Relaxed point defects in In2SiO5 (P21/c)

Each is one defect in a periodic cell, named by the atoms that it adds and removes. Nearby atoms may have rearranged, and its site needn't be the most stable one. Unless it was free, the lattice is the bulk crystal's, which may come from another functional.

O in place of one Si atom (In32O81Si15, charge -1, atomic moments summing to 0.9 μB), loosely relaxed in r2SCAN:
128
Lattice="7.533 -6.5627 6.6817 7.533 6.5627 6.6817 -2.6108 0 12.6894" pbc="T T T"
O 1.35 0.596 1.464
O 2.72 -2.295 3.328
In 0.619 0.916 3.478
O 2.745 0.685 3.796
In 3.707 -0.827 4.775
In 3.136 2.513 4.894
O -0.143 0.266 5.391
O 4.173 -2.495 5.917
O 2.014 -1.072 6.404
In 6.231 -2.378 6.522
Si 0.405 -0.73 6.524
O 4.164 0.96 6.519
O 6.703 -4.567 6.588
Si 5.78 0.635 6.561
O 6.709 1.967 6.601
In 6.229 4.158 6.569
O 2.057 2.534 7.156
O 6.139 -0.485 7.709
O 0.435 0.28 7.842
In 2.983 -2.405 7.884
O 9.208 0.281 8.167
O 5.11 -2.948 8.34
In 2.588 0.907 8.258
O 5.214 3.596 8.432
O 8.321 2.8 8.85
O 7.812 -3.225 8.879
O 8.39 -2.065 9.148
O 3.492 -0.753 9.075
O 1.419 -2.238 9.593
In -0.652 0.868 9.64
O 6.052 -5.209 9.712
Si 5.107 -3.887 9.703
In 5.518 -0.837 9.716
O 6.058 1.317 9.776
O 3.539 2.236 9.819
Si 5.129 2.654 9.775
O 7.736 5.248 9.929
In 8.194 0.953 9.989
Si 8.647 3.917 9.998
O 10.672 -2.497 10.1
O 7.679 -1.288 10.06
O 1.398 0.776 10.301
O 10.257 0.756 10.592
O 5.373 -2.727 10.822
O 5.481 3.781 10.897
In 2.376 -0.856 11.06
O 8.554 -3.962 11.332
O 8.547 2.924 11.325
In 11.219 -0.943 11.372
O 4.493 -0.279 11.531
In 1.912 2.417 11.485
O -1.196 0.472 11.685
In 10.764 2.409 11.762
O 13.363 -0.298 11.87
O 7.613 0.429 11.991
O 2.79 -2.435 12.316
O 11.734 -2.534 12.694
O 5.396 -4.575 12.882
In 4.939 -2.414 12.894
Si -0.979 -0.531 12.948
Si 4.464 0.631 12.906
In 4.937 4.146 12.937
O 2.87 1.034 12.954
O 5.403 1.951 12.953
In 7.55 -4.228 13.126
O 7.077 -2.01 13.116
O 9.617 -1.019 13.093
O 0.646 -0.84 13.138
Si 8.008 -0.687 13.113
Si 13.305 0.649 13.225
In 7.522 2.319 13.191
O 11.72 1.075 13.272
O 7.062 4.463 13.268
O 0.71 2.485 13.462
O 9.586 2.486 13.754
O 4.815 -0.521 14.001
In 1.694 -2.433 14.334
O 13.614 -0.488 14.347
O 7.942 0.299 14.455
In 10.592 -2.397 14.565
In 1.293 0.809 14.614
O 3.887 -3.022 14.681
O 3.892 3.565 14.758
In 10.132 0.865 14.946
O 7.005 -3.795 15.192
O 7.04 2.733 15.286
O 2.28 -0.839 15.51
O 11.067 -0.781 15.785
Si 3.835 -3.95 16.041
O 4.759 -5.285 16.08
In 4.315 -0.908 16.078
O 4.839 1.262 16.101
O 2.347 2.022 16.134
Si 3.871 2.574 16.091
Si 7.363 -2.666 16.313
O 8.955 -2.257 16.311
O 6.437 -1.329 16.288
In 6.921 0.824 16.31
O 6.414 5.243 16.277
In 13.144 -0.875 16.412
O 11.043 2.259 16.445
Si 7.355 3.921 16.35
O 8.957 0.775 16.934
O 4.189 -2.827 17.163
O 4.19 3.731 17.209
O 7.298 -3.617 17.663
In 9.903 -0.877 17.786
O 7.345 3.083 17.766
O 3.314 -0.367 17.942
In 9.464 2.418 18.139
O 12.037 -0.299 18.186
O 6.412 0.535 18.381
O 10.405 -2.509 19.003
O 5.768 -1.96 19.314
In 6.205 -4.147 19.458
O 8.296 -1.03 19.487
Si 6.7 -0.634 19.482
Si 12.021 0.641 19.543
In 6.226 2.426 19.492
O 5.73 4.635 19.55
O 10.417 1.04 19.58
O 8.283 2.504 20.139
O 12.381 -0.488 20.665
In 9.234 -2.433 21.027
In 8.794 0.865 21.289
O 9.838 -0.698 22.059
In 11.831 -0.911 22.744
O 9.757 2.261 22.771

O in place of one In atom (In31O81Si16, charge +1), loosely relaxed in r2SCAN:
128
Lattice="7.533 -6.5627 6.6817 7.533 6.5627 6.6817 -2.6108 0 12.6894" pbc="T T T"
O 2.708 -2.282 3.272
In 0.637 0.923 3.317
O 2.704 0.818 3.934
In 3.643 -0.861 4.756
In 3.221 2.5 5.089
O 5.855 -0.356 5.202
O 0.022 0.378 5.314
O 4.15 -2.518 5.912
O 2.045 -1.021 6.443
Si 0.421 -0.697 6.448
In 6.207 -2.342 6.523
Si 5.788 0.648 6.525
O 4.176 1.022 6.516
O 6.654 -4.56 6.555
O 6.707 1.983 6.559
In 6.289 4.213 6.562
O 2.034 2.498 7.006
O 6.109 -0.463 7.673
O 0.36 0.314 7.769
In 2.998 -2.477 7.894
In 2.57 0.805 8.139
O 5.19 -2.955 8.341
O 5.334 3.654 8.39
O 8.519 -3.734 8.816
O 8.3 2.761 8.84
O 3.502 -0.809 9.04
O 1.37 -2.268 9.527
In -0.677 0.792 9.595
O 3.584 2.295 9.551
O 6.054 -5.208 9.709
Si 5.1 -3.892 9.694
In 5.528 -0.844 9.724
Si 5.208 2.661 9.685
O 6.069 1.29 9.762
O 7.648 -1.332 9.94
O 7.758 5.287 9.853
In 8.18 0.845 9.972
Si 8.63 3.911 9.952
Si 8.545 -2.67 10.076
O 1.425 0.772 10.174
O 10.107 -2.335 10.452
O 10.221 0.761 10.594
O 5.347 -2.724 10.824
O 5.509 3.761 10.846
In 2.302 -0.948 10.995
In 2.099 2.438 11.183
O 8.197 -3.747 11.263
O 8.535 2.969 11.309
O 4.268 -0.112 11.489
In 11.145 -0.829 11.571
O -1.186 0.527 11.659
In 10.718 2.428 11.717
O 7.617 0.431 12.034
O 2.964 4.012 12.11
O 2.861 -2.541 12.256
O 11.748 -2.48 12.723
O 0.8 -1.055 12.691
Si -0.763 -0.588 12.778
O 5.386 -4.589 12.946
In 4.904 -2.42 12.899
Si 4.31 0.707 12.917
O 5.325 1.971 12.931
In 4.924 4.149 12.894
O 2.711 1.251 13.065
In 7.484 2.335 13.146
In 7.477 -4.238 13.214
O 7.017 -2.016 13.193
O 9.551 -1.028 13.227
Si 7.936 -0.674 13.196
Si 13.297 0.647 13.188
O 11.679 0.977 13.183
O 7.058 4.517 13.166
O 9.566 2.452 13.726
O 4.659 -0.497 13.961
O -0.683 0.498 14.075
In 1.702 -2.446 14.248
O 13.68 -0.434 14.332
O 7.842 0.313 14.511
In 10.587 -2.467 14.625
O 3.875 -2.982 14.723
In 1.356 0.902 14.74
O 3.976 3.576 14.777
In 10.075 0.821 14.923
O 6.938 2.756 15.206
O 6.995 -3.824 15.363
O 2.21 -0.832 15.479
O 11.077 -0.794 15.772
Si 3.811 -3.979 16.047
O 4.725 -5.322 16.053
In 4.293 -0.962 16.058
O 4.749 1.246 16.1
Si 3.867 2.611 16.109
O 2.287 2.175 16.199
O 8.974 -2.312 16.304
In 6.868 0.87 16.346
Si 7.311 3.894 16.302
O 6.384 5.229 16.298
Si 7.371 -2.67 16.448
O 6.43 -1.345 16.375
In 13.145 -0.868 16.392
O 11.034 2.263 16.373
O 8.941 0.773 16.899
O 4.182 -2.862 17.185
O 4.223 3.736 17.231
O 7.3 2.979 17.68
In 9.919 -0.857 17.759
O 7.468 -3.525 17.902
In 9.447 2.364 18.141
O 12.066 -0.274 18.19
O 6.291 0.525 18.397
O 8.309 -0.864 19.293
In 6.111 -4.15 19.432
O 5.755 -1.972 19.412
Si 6.687 -0.641 19.472
In 6.225 2.437 19.489
O 5.812 4.666 19.532
Si 12.008 0.628 19.566
O 10.41 1.012 19.625
O 8.279 2.461 20.116
O 12.339 -0.521 20.673
O 9.431 -2.23 20.802
O 6.652 0.205 20.879
O 8.618 -3.084 21.067
In 8.782 0.767 21.258
O 9.644 -0.892 22.214
In 11.769 -0.959 22.703
O 9.743 2.197 22.745
O 10.77 -0.325 24.536

O in place of one In atom (In31O81Si16, charge -1, atomic moments summing to 1.7 μB), loosely relaxed in r2SCAN:
128
Lattice="7.533 -6.5627 6.6817 7.533 6.5627 6.6817 -2.6108 0 12.6894" pbc="T T T"
O 2.7 -2.256 3.279
In 0.629 0.921 3.319
O 2.699 0.821 3.963
In 3.641 -0.851 4.776
In 3.301 2.506 5.055
O 5.856 -0.348 5.222
O 0.018 0.366 5.331
O 4.145 -2.512 5.921
In 6.209 -2.343 6.522
O 2.036 -1.022 6.473
Si 0.409 -0.701 6.475
Si 5.792 0.65 6.549
O 4.18 1.02 6.533
O 6.68 -4.553 6.559
O 6.693 1.985 6.64
In 6.3 4.246 6.561
O 2.047 2.505 6.978
O 6.101 -0.475 7.687
O 0.36 0.315 7.793
In 2.997 -2.482 7.918
In 2.568 0.822 8.144
O 5.194 -2.959 8.336
O 5.317 3.671 8.393
O 8.452 -3.718 8.812
O 8.307 2.771 8.865
O 3.496 -0.798 9.049
O 1.38 -2.241 9.565
In -0.697 0.814 9.624
O 3.583 2.289 9.56
O 6.041 -5.203 9.738
Si 5.099 -3.889 9.692
In 5.531 -0.838 9.727
Si 5.201 2.672 9.688
O 6.068 1.301 9.75
O 7.749 5.286 9.884
O 7.653 -1.322 9.951
In 8.187 0.846 9.962
Si 8.629 3.921 9.978
Si 8.529 -2.677 10.084
O 1.421 0.789 10.192
O 10.087 -2.373 10.477
O 10.196 0.771 10.602
O 5.338 -2.716 10.814
O 5.519 3.751 10.864
In 2.303 -0.916 11.039
O 8.135 -3.761 11.243
In 2.078 2.465 11.211
O 8.551 2.996 11.341
In 11.252 -0.828 11.451
O 4.33 -0.163 11.487
O -1.125 0.539 11.715
In 10.74 2.416 11.722
O 7.609 0.448 12.024
O 2.858 -2.538 12.263
O 11.754 -2.446 12.713
O 0.812 -1.056 12.757
Si -0.756 -0.594 12.835
O 5.389 -4.572 12.907
In 4.912 -2.418 12.891
Si 4.345 0.677 12.905
O 5.346 1.946 12.926
In 4.882 4.132 12.927
O 2.745 1.164 13.018
In 7.486 -4.242 13.191
O 7.034 -2.003 13.168
O 9.56 -0.994 13.227
Si 7.947 -0.658 13.179
Si 13.348 0.635 13.22
O 11.73 0.964 13.154
In 7.487 2.346 13.153
O 7.046 4.516 13.192
O 9.584 2.447 13.726
O 4.685 -0.52 13.959
O -0.708 0.449 14.148
In 1.706 -2.495 14.295
O 13.704 -0.404 14.414
O 7.832 0.323 14.498
In 10.579 -2.442 14.592
O 3.893 -2.993 14.714
In 1.373 0.898 14.741
O 4.132 3.611 14.822
In 10.075 0.807 14.902
O 7.012 2.757 15.235
O 6.986 -3.822 15.293
O 2.214 -0.844 15.491
O 11.067 -0.792 15.769
O 4.721 -5.301 16.092
Si 3.807 -3.963 16.055
In 4.292 -0.933 16.064
O 4.756 1.23 16.057
Si 3.883 2.617 16.078
O 2.302 2.173 16.165
O 8.959 -2.312 16.264
O 6.425 -1.34 16.331
In 6.863 0.876 16.34
Si 7.319 3.912 16.33
O 6.384 5.241 16.324
Si 7.356 -2.669 16.385
In 13.133 -0.877 16.419
O 11.026 2.286 16.352
O 8.942 0.784 16.884
O 4.18 -2.834 17.181
O 4.217 3.674 17.274
O 7.305 3.009 17.714
O 7.404 -3.551 17.803
In 9.893 -0.859 17.773
In 9.437 2.375 18.133
O 12.055 -0.257 18.167
O 6.226 0.551 18.363
O 10.493 -2.537 18.777
O 8.268 -0.861 19.232
In 6.133 -4.119 19.435
O 5.742 -1.954 19.383
Si 6.672 -0.614 19.42
Si 12.02 0.639 19.542
In 6.213 2.424 19.502
O 10.42 1.024 19.59
O 5.821 4.659 19.563
O 8.279 2.427 20.13
O 8.372 -3.656 20.364
O 12.391 -0.476 20.655
O 6.634 0.221 20.842
O 8.635 -2.551 20.864
In 8.811 0.686 21.214
O 9.712 -0.763 22.291
In 11.744 -1.003 22.666
O 9.725 2.274 22.739
O 10.933 -0.384 24.639

O in place of one In atom (In31O81Si16, charge -3), loosely relaxed in r2SCAN:
128
Lattice="7.533 -6.5627 6.6817 7.533 6.5627 6.6817 -2.6108 0 12.6894" pbc="T T T"
O 1.766 0.227 1.592
O 2.737 -2.295 3.293
In 0.615 0.899 3.324
O 2.68 0.855 3.997
In 3.637 -0.832 4.739
In 3.314 2.523 5.089
O 5.818 -0.319 5.203
O 0.023 0.365 5.379
O 4.141 -2.501 5.9
O 6.709 -4.531 6.537
In 6.199 -2.377 6.501
O 2.028 -1.059 6.468
Si 0.417 -0.699 6.524
Si 5.764 0.64 6.556
O 4.16 1.018 6.561
In 6.318 4.251 6.559
O 6.673 1.966 6.67
O 2.031 2.507 6.972
O 6.065 -0.513 7.667
In 3 -2.451 7.912
O 0.404 0.301 7.86
In 2.568 0.883 8.222
O 5.157 -3.001 8.324
O 5.461 3.737 8.448
O 8.355 -3.725 8.852
O 8.351 2.745 8.899
O 3.498 -0.774 9.063
O 3.627 2.355 9.438
O 1.433 -2.247 9.603
Si 5.096 -3.92 9.695
In 5.543 -0.86 9.712
In -0.654 0.934 9.715
O 6.082 1.281 9.714
Si 5.235 2.67 9.677
O 6.025 -5.236 9.764
O 7.668 -1.321 9.931
In 8.197 0.807 9.906
Si 8.654 3.903 10.008
O 7.749 5.242 9.976
Si 8.517 -2.698 10.104
O 1.468 0.892 10.279
O 10.212 0.743 10.549
O 10.057 -2.384 10.561
O 5.36 -2.739 10.796
O 5.578 3.687 10.899
In 2.337 -0.835 11.07
O 8.087 -3.776 11.251
O 8.606 2.999 11.381
O 4.45 -0.217 11.491
In 11.14 -0.83 11.614
In 1.766 2.449 11.695
In 10.758 2.409 11.699
O -1.192 0.516 11.771
O 3.041 3.971 11.908
O 7.678 0.473 11.988
O 2.866 -2.492 12.234
O 0.763 -1.038 12.711
O 11.762 -2.455 12.811
O 5.361 -4.591 12.874
In 4.921 -2.443 12.881
Si -0.818 -0.617 12.882
Si 4.444 0.63 12.907
In 4.851 4.122 12.913
O 2.869 1.048 13.034
O 5.416 1.918 12.962
O 7.053 -1.973 13.101
O 11.768 0.93 13.08
In 7.482 -4.26 13.166
Si 7.952 -0.633 13.153
Si 13.41 0.638 13.201
In 7.512 2.374 13.16
O 7.031 4.53 13.224
O 9.573 -0.962 13.258
O 0.644 2.465 13.418
O 9.629 2.436 13.74
O 4.767 -0.575 13.961
In 1.672 -2.361 14.213
O 13.729 -0.365 14.427
O 7.814 0.359 14.459
O 3.79 -3.034 14.663
In 10.57 -2.501 14.688
In 1.285 1.075 14.728
O 4.166 3.618 14.834
In 10.067 0.795 14.925
O 6.932 -3.774 15.15
O 7.049 2.782 15.251
O 2.166 -0.729 15.436
O 11.089 -0.792 15.766
Si 3.787 -3.976 16.025
In 4.234 -0.891 16.039
O 4.753 1.233 16.005
In 4.371 5.531 16.034
O 4.758 -5.273 16.086
O 8.876 -2.201 16.135
Si 3.897 2.627 16.089
O 6.348 -1.32 16.25
O 2.325 2.203 16.25
Si 7.308 -2.63 16.256
In 6.855 0.87 16.314
O 6.483 5.284 16.35
In 13.15 -0.919 16.425
O 11.031 2.251 16.385
Si 7.369 3.921 16.358
O 8.936 0.799 16.855
O 4.072 -2.797 17.119
O 4.337 3.633 17.297
O 7.22 -3.605 17.588
In 9.85 -0.896 17.733
O 7.336 3.004 17.725
In 9.453 2.398 18.111
O 12.069 -0.316 18.186
O 6.166 0.549 18.298
O 8.147 -1.065 18.94
Si 6.658 -0.651 19.316
O 5.668 -1.952 19.362
In 6.216 -4.079 19.504
Si 11.986 0.62 19.528
O 10.394 1.031 19.535
In 6.206 2.382 19.496
O 5.814 4.584 19.549
O 8.283 2.497 20.136
O 12.343 -0.47 20.671
O 6.625 0.257 20.715
In 8.771 0.782 21.246
O 9.254 -1.19 21.258
O 9.83 -0.948 22.611
O 9.743 2.128 22.766
O 11.028 -0.411 24.657

O in place of one In atom (In31O81Si16, charge -2, atomic moments summing to 0.9 μB), loosely relaxed in r2SCAN:
128
Lattice="7.533 -6.5627 6.6817 7.533 6.5627 6.6817 -2.6108 0 12.6894" pbc="T T T"
O 2.704 -2.266 3.29
In 0.631 0.911 3.321
O 2.701 0.83 3.983
In 3.645 -0.845 4.762
In 3.292 2.517 5.065
O 5.836 -0.322 5.215
O 0.031 0.372 5.354
O 4.157 -2.504 5.918
In 6.226 -2.347 6.517
O 2.042 -1.04 6.465
Si 0.424 -0.697 6.496
O 6.702 -4.549 6.553
Si 5.783 0.658 6.554
O 4.179 1.035 6.57
O 6.691 1.991 6.642
In 6.29 4.237 6.564
O 2.055 2.514 7.005
O 6.11 -0.482 7.676
O 0.393 0.308 7.824
In 3.005 -2.459 7.916
In 2.577 0.86 8.207
O 5.197 -2.96 8.334
O 5.272 3.654 8.402
O 8.366 -3.725 8.834
O 8.308 2.772 8.877
O 3.503 -0.788 9.063
O 1.387 -2.235 9.586
O 3.556 2.28 9.638
O 6.034 -5.221 9.74
Si 5.107 -3.898 9.689
In 5.548 -0.853 9.717
In -0.69 0.849 9.66
O 6.06 1.299 9.742
Si 5.169 2.661 9.71
O 7.734 5.27 9.922
O 7.67 -1.316 9.955
In 8.191 0.849 9.961
Si 8.63 3.918 9.992
Si 8.529 -2.686 10.087
O 1.417 0.798 10.244
O 10.086 -2.382 10.493
O 10.2 0.773 10.595
O 5.37 -2.734 10.809
O 5.531 3.745 10.869
In 2.318 -0.903 11.065
O 8.16 -3.769 11.263
In 11.263 -0.826 11.423
In 1.988 2.439 11.382
O 8.561 2.996 11.353
O 4.402 -0.226 11.5
In 10.759 2.419 11.704
O -1.119 0.541 11.757
O 7.62 0.462 12.016
O 2.869 -2.534 12.262
O 11.753 -2.426 12.713
O 0.793 -1.073 12.756
O 5.4 -4.57 12.893
In 4.927 -2.416 12.885
Si -0.777 -0.613 12.868
Si 4.403 0.651 12.897
O 5.373 1.943 12.918
In 4.875 4.138 12.922
O 2.811 1.1 12.998
In 7.498 -4.247 13.19
O 7.052 -1.988 13.151
O 9.572 -0.963 13.233
Si 7.955 -0.64 13.173
Si 13.363 0.641 13.215
O 11.748 0.989 13.154
In 7.498 2.363 13.161
O 7.047 4.528 13.196
O 9.597 2.464 13.728
O 4.741 -0.525 13.971
O -0.764 0.329 14.225
In 1.7 -2.485 14.294
O 13.697 -0.413 14.407
O 7.827 0.351 14.483
In 10.568 -2.423 14.598
O 3.888 -2.992 14.702
In 1.357 0.947 14.733
O 4.156 3.618 14.821
In 10.085 0.82 14.894
O 6.981 -3.808 15.241
O 7.015 2.781 15.238
O 2.206 -0.816 15.468
O 11.078 -0.773 15.769
Si 3.805 -3.951 16.049
O 4.732 -5.28 16.1
In 4.281 -0.907 16.06
O 4.758 1.245 16.051
Si 3.881 2.63 16.077
O 8.938 -2.239 16.203
O 2.313 2.172 16.193
Si 7.354 -2.645 16.323
O 6.409 -1.324 16.298
In 6.862 0.889 16.335
Si 7.321 3.929 16.341
O 6.396 5.265 16.332
In 13.133 -0.888 16.419
O 11.034 2.29 16.355
O 8.947 0.804 16.863
O 4.156 -2.807 17.168
O 4.228 3.687 17.271
O 7.368 -3.549 17.711
O 7.303 3.008 17.713
In 9.88 -0.86 17.751
In 9.437 2.386 18.132
O 12.062 -0.268 18.173
O 6.202 0.545 18.349
O 10.501 -2.527 18.747
O 8.297 -0.767 19.225
O 5.759 -1.947 19.366
Si 6.692 -0.61 19.408
In 6.173 -4.097 19.46
Si 12.026 0.644 19.535
In 6.214 2.412 19.505
O 5.805 4.629 19.546
O 10.436 1.05 19.583
O 8.282 2.429 20.128
O 8.218 -3.96 20.203
O 12.392 -0.464 20.655
O 8.423 -2.754 20.82
O 6.616 0.238 20.826
In 8.813 0.64 21.153
O 9.72 -0.761 22.276
In 11.751 -1.001 22.658
O 9.728 2.274 22.734
O 10.937 -0.377 24.632

Si in place of one O atom (In32O79Si17, charge +2), loosely relaxed in r2SCAN:
128
Lattice="7.533 -6.5627 6.6817 7.533 6.5627 6.6817 -2.6108 0 12.6894" pbc="T T T"
O 1.462 0.363 1.446
O 2.725 -2.332 3.365
In 0.652 0.897 3.393
O 2.672 0.807 3.978
In 3.699 -0.807 4.727
In 3.192 2.421 5.199
O -0.028 0.379 5.336
O 4.136 -2.45 5.948
O 6.626 -4.526 6.488
In 6.204 -2.325 6.467
Si 0.34 -0.713 6.461
Si 5.791 0.656 6.524
O 4.149 0.896 6.489
O 1.97 -1.019 6.555
O 6.604 2.052 6.613
In 6.269 4.228 6.56
O 1.947 2.449 6.998
O 6.185 -0.44 7.666
O 0.222 0.322 7.762
In 3.025 -2.464 7.969
In 2.513 0.679 8.019
O 5.247 -2.934 8.348
O 5.715 3.816 8.643
O 8.469 -3.704 8.881
O 8.417 2.725 8.855
O 3.689 2.277 9.041
O 3.546 -0.79 9.103
O 1.407 -2.206 9.63
In -0.638 0.782 9.637
Si 5.233 2.625 9.613
O 6.086 -5.24 9.683
Si 5.146 -3.921 9.673
In 5.609 -0.924 9.674
O 6.11 1.295 9.759
O 7.714 -1.307 9.99
In 8.202 0.851 10.021
Si 8.644 3.869 10.001
O 7.731 5.201 10.012
Si 8.532 -2.681 10.142
O 1.51 0.873 10.096
O 10.151 -2.401 10.477
O 10.235 0.776 10.64
O 5.442 -2.83 10.834
In 2.623 2.443 10.907
O 4.742 3.386 10.984
In 2.379 -0.789 11.078
O 8.203 -3.732 11.33
O 8.496 2.89 11.322
O 4.678 -0.374 11.519
In 11.177 -0.798 11.628
O -1.117 0.566 11.685
In 10.738 2.493 11.716
O 7.603 0.407 12.06
O 2.834 -2.454 12.257
O 2.978 1.118 12.536
O 11.722 -2.483 12.84
In 4.9 -2.401 12.849
Si -0.875 -0.603 12.836
Si 4.537 0.62 12.824
O 0.731 -0.965 12.864
O 5.342 -4.649 12.967
In 4.889 4.03 13.037
O 5.465 1.924 13.058
O 6.993 4.488 13.1
In 7.414 -4.263 13.241
O 9.527 -1.043 13.21
Si 7.909 -0.687 13.219
Si 13.292 0.669 13.167
O 11.67 0.986 13.169
In 7.546 2.324 13.197
O 7.011 -2.046 13.281
O 9.598 2.509 13.729
O 4.688 -0.507 13.989
In 1.71 -2.44 14.285
O 13.709 -0.397 14.294
O 7.866 0.312 14.533
In 1.24 0.857 14.468
In 10.461 -2.467 14.589
O 3.867 -3.03 14.66
O 3.776 3.465 14.774
In 10.083 0.85 14.857
O 6.996 2.813 15.241
O 2.202 -0.797 15.47
O 7.004 -3.805 15.55
O 11.116 -0.777 15.688
O 4.747 -5.321 16.044
Si 3.849 -3.964 16.022
In 4.287 -0.909 16.043
O 4.764 1.261 16.121
Si 3.903 2.625 16.208
O 9.051 -2.31 16.328
In 13.213 -0.825 16.306
O 11.076 2.247 16.333
O 6.404 5.263 16.307
O 6.494 -1.279 16.45
In 6.868 0.932 16.376
Si 7.346 3.943 16.352
Si 7.43 -2.588 16.499
O 2.309 2.37 16.523
O 8.952 0.858 16.851
O 4.218 -2.817 17.126
O 4.37 3.803 17.226
In 10.126 -0.658 17.607
O 7.319 2.999 17.713
O 3.301 -0.349 17.896
O 7.625 -3.299 18.13
In 9.45 2.452 18.117
O 12.218 -0.437 18.178
O 6.095 0.641 18.432
O 10.057 -2.411 18.844
O 8.069 -0.848 18.958
Si 8.458 -2.39 19.299
O 5.716 -1.975 19.423
O 10.407 0.85 19.395
Si 6.48 -0.543 19.453
Si 12.034 0.539 19.523
In 6.225 2.496 19.501
O 5.77 4.616 19.474
In 6.057 -4.282 19.605
O 8.347 2.428 20.129
O 12.264 -0.601 20.667
O 6.723 0.146 20.901
In 8.79 0.803 21.385
In 9.014 -2.9 21.632
O 9.635 -0.906 22.223
In 11.753 -0.909 22.73
O 9.775 2.216 22.785
O 10.766 -0.325 24.546

Si in place of one O atom (In32O79Si17, charge +4), loosely relaxed in r2SCAN:
128
Lattice="7.533 -6.5627 6.6817 7.533 6.5627 6.6817 -2.6108 0 12.6894" pbc="T T T"
O 2.724 -2.31 3.361
In 0.658 0.913 3.37
O 2.726 0.808 3.913
In 3.663 -0.843 4.8
In 3.168 2.451 5.163
O 0.039 0.401 5.35
O 4.145 -2.496 5.964
O 4.155 0.939 6.439
O 6.581 -4.513 6.504
In 6.185 -2.309 6.497
O 2.032 -1.017 6.498
Si 0.402 -0.712 6.463
Si 5.797 0.673 6.496
O 6.634 2.053 6.608
In 6.29 4.252 6.572
O 1.961 2.444 6.986
O 6.152 -0.431 7.642
O 0.316 0.276 7.8
In 3.026 -2.484 7.945
In 2.543 0.712 8.039
O 5.241 -2.921 8.384
O 5.749 3.835 8.634
O 8.424 2.731 8.844
O 8.538 -3.747 8.851
O 3.531 -0.805 9.089
O 3.716 2.29 9.056
O 1.377 -2.234 9.536
In -0.611 0.796 9.637
Si 5.276 2.628 9.586
Si 5.121 -3.854 9.735
In 5.576 -0.851 9.661
O 6.127 1.268 9.724
O 6.081 -5.164 9.797
O 7.695 -1.328 9.928
In 8.215 0.839 10.004
Si 8.647 3.883 9.988
O 7.762 5.252 9.977
Si 8.565 -2.67 10.086
O 1.521 0.868 10.191
O 10.187 -2.359 10.39
O 10.224 0.766 10.652
O 5.346 -2.657 10.859
In 2.283 -0.943 10.999
O 4.843 3.342 10.998
In 2.913 2.129 11.072
O 8.29 -3.712 11.306
O 8.478 2.9 11.307
O 4.108 0.247 11.493
In 11.167 -0.793 11.659
O -1.116 0.596 11.695
In 10.71 2.469 11.743
O 13.386 -0.37 11.916
O 7.522 0.38 12.022
O 2.856 -2.516 12.259
O 11.727 -2.511 12.816
O 0.825 -0.963 12.794
Si -0.773 -0.574 12.803
O 5.355 -4.66 12.897
In 4.895 -2.504 12.935
In 4.968 4.109 13.017
Si 4.317 0.732 13.078
O 7.055 4.491 13.098
In 7.444 -4.266 13.215
O 9.505 -1.052 13.172
Si 7.886 -0.697 13.188
Si 13.286 0.662 13.204
O 11.661 0.948 13.202
O 5.37 1.954 13.168
In 7.506 2.289 13.179
O 6.999 -2.066 13.263
O 2.766 1.351 13.286
O 9.573 2.488 13.724
O 4.662 -0.592 13.931
O -0.801 0.45 14.133
In 1.725 -2.471 14.275
O 13.8 -0.339 14.354
O 7.843 0.32 14.494
In 10.437 -2.466 14.593
O 3.856 -3.073 14.714
In 1.283 0.753 14.701
O 3.822 3.621 14.749
In 10.066 0.847 14.881
O 6.939 2.796 15.233
O 6.998 -3.82 15.45
O 2.226 -0.878 15.514
O 11.143 -0.777 15.673
O 4.717 1.243 16.018
O 4.761 -5.33 16.11
Si 3.842 -3.991 16.092
In 4.305 -0.967 16.064
O 2.22 2.271 16.148
Si 3.876 2.62 16.078
O 8.982 -2.193 16.217
In 13.212 -0.797 16.327
In 6.855 0.91 16.347
Si 7.322 3.918 16.335
Si 7.413 -2.583 16.387
O 6.441 -1.293 16.389
O 11.062 2.266 16.389
O 6.396 5.255 16.369
O 8.939 0.805 16.855
O 4.239 -2.839 17.18
O 4.22 3.732 17.208
In 10.1 -0.755 17.565
O 7.336 2.992 17.708
O 3.292 -0.333 17.871
O 7.538 -3.35 18.004
In 9.459 2.37 18.134
O 12.183 -0.504 18.211
O 6.163 0.606 18.416
O 10.051 -2.587 18.721
O 8.105 -1.003 19.017
Si 8.463 -2.586 19.147
O 5.712 -1.982 19.443
O 10.396 0.824 19.432
In 5.988 -4.222 19.518
Si 6.525 -0.576 19.453
Si 12.02 0.534 19.53
In 6.223 2.498 19.483
O 5.822 4.676 19.489
O 8.336 2.433 20.123
O 12.332 -0.547 20.699
O 6.768 0.125 20.896
In 8.788 0.855 21.411
In 9.082 -2.671 21.545
O 9.676 -0.823 22.229
In 11.787 -0.906 22.761
O 9.77 2.202 22.847
